Relaxed crystal structures

CaFeC (P42/nnm), relaxed in r2SCAN:
{"group": "P4_2/nnm", "origin": 2, "cell": {"a": 5.282, "c": 7.077}, "sites": [["Ca", "4c", 0.25, 0.25, 0.25], ["Fe", "4g", 0.75, 0.25, 0.0395], ["C", "4e", 0, 0, 0.5]]}

LiY4Co3C4 (Fmmm), relaxed in r2SCAN:
{"group": "Fmmm", "cell": {"a": 7.658, "b": 7.199, "c": 13.649}, "sites": [["Y", "16j", 0.25, 0.25, 0.1262], ["Li", "4a", 0, 0, 0], ["Co", "4b", 0, 0, 0.5], ["Co", "8i", 0, 0, 0.2471], ["C", "8g", 0.2615, 0, 0], ["C", "8c", 0, 0.25, 0.25]]}

Y5ThCo3C6 (Imm2), relaxed in r2SCAN:
{"group": "Imm2", "cell": {"a": 10.871, "b": 3.64, "c": 12.289}, "sites": [["Th", "2a", 0, 0, 0.356], ["Y", "2a", 0, 0, 0.6489], ["Y", "4c", 0.3375, 0, 0.349], ["Y", "4c", 0.333, 0, 0.6473], ["Co", "2a", 0, 0, 0.0004], ["Co", "4c", 0.3238, 0, -0.0003], ["C", "2a", 0, 0, 0.1523], ["C", "2a", 0, 0, 0.8502], ["C", "4c", 0.3347, 0, 0.1472], ["C", "4c", 0.3313, 0, 0.8478]]}

Y3MnFe2C6 (Amm2), relaxed in r2SCAN:
{"group": "Amm2", "cell": {"a": 10.886, "b": 4.57, "c": 6.009}, "sites": [["Y", "2a", 0, 0, 0], ["Y", "4c", 0.3323, 0, -0.0003], ["Mn", "2b", 0.5, 0, 0.5962], ["Fe", "4c", 0.1682, 0, 0.5964], ["C", "4e", 0.5, 0.1543, 0.2848], ["C", "8f", 0.1665, 0.1543, 0.2887]]}

LaTh2Mn3C6 (Amm2), relaxed in r2SCAN:
{"group": "Amm2", "cell": {"a": 3.955, "b": 14.079, "c": 6.15}, "sites": [["La", "2a", 0, 0, 0], ["Th", "4d", 0, 0.3336, 0.0035], ["Mn", "2b", 0.5, 0, 0.5904], ["Mn", "4e", 0.5, 0.3341, 0.5876], ["C", "4e", 0.5, 0.0509, 0.2827], ["C", "4e", 0.5, 0.281, 0.277], ["C", "4e", 0.5, 0.3833, 0.2741]]}

LaTh2Mn3C6 (Amm2), relaxed in PBEsol:
{"group": "Amm2", "cell": {"a": 3.885, "b": 13.809, "c": 5.995}, "sites": [["La", "2a", 0, 0, 0], ["Th", "4d", 0, 0.3335, -0.0038], ["Mn", "2b", 0.5, 0, 0.5953], ["Mn", "4e", 0.5, 0.3344, 0.5931], ["C", "4e", 0.5, 0.0524, 0.2883], ["C", "4e", 0.5, 0.2799, 0.2807], ["C", "4e", 0.5, 0.3837, 0.2797]]}

CaLa2Fe3C6 (Amm2), relaxed in r2SCAN:
{"group": "Amm2", "cell": {"a": 4.053, "b": 13.764, "c": 5.982}, "sites": [["Ca", "2a", 0, 0, 0], ["La", "4d", 0, 0.3349, 0.0131], ["Fe", "2b", 0.5, 0, 0.6066], ["Fe", "4e", 0.5, 0.3334, 0.6038], ["C", "4e", 0.5, 0.0496, 0.2844], ["C", "4e", 0.5, 0.2827, 0.2997], ["C", "4e", 0.5, 0.3849, 0.2943]]}

CaY2Fe3C6 (Amm2), relaxed in r2SCAN:
{"group": "Amm2", "cell": {"a": 3.733, "b": 13.563, "c": 5.915}, "sites": [["Ca", "2a", 0, 0, 0], ["Y", "4d", 0, 0.3345, 0.0034], ["Fe", "2b", 0.5, 0, 0.5987], ["Fe", "4e", 0.5, 0.3338, 0.5995], ["C", "4e", 0.5, 0.0516, 0.2911], ["C", "4e", 0.5, 0.2808, 0.2901], ["C", "4e", 0.5, 0.3842, 0.2882]]}

La3MnFe2C6 (Amm2), relaxed in r2SCAN:
{"group": "Amm2", "cell": {"a": 4.1, "b": 13.867, "c": 6.075}, "sites": [["La", "2a", 0, 0, 0], ["La", "4d", 0, 0.3308, 0.0065], ["Mn", "2b", 0.5, 0, 0.5953], ["Fe", "4e", 0.5, 0.3344, 0.5965], ["C", "4e", 0.5, 0.0506, 0.2777], ["C", "4e", 0.5, 0.2802, 0.2901], ["C", "4e", 0.5, 0.3814, 0.2923]]}
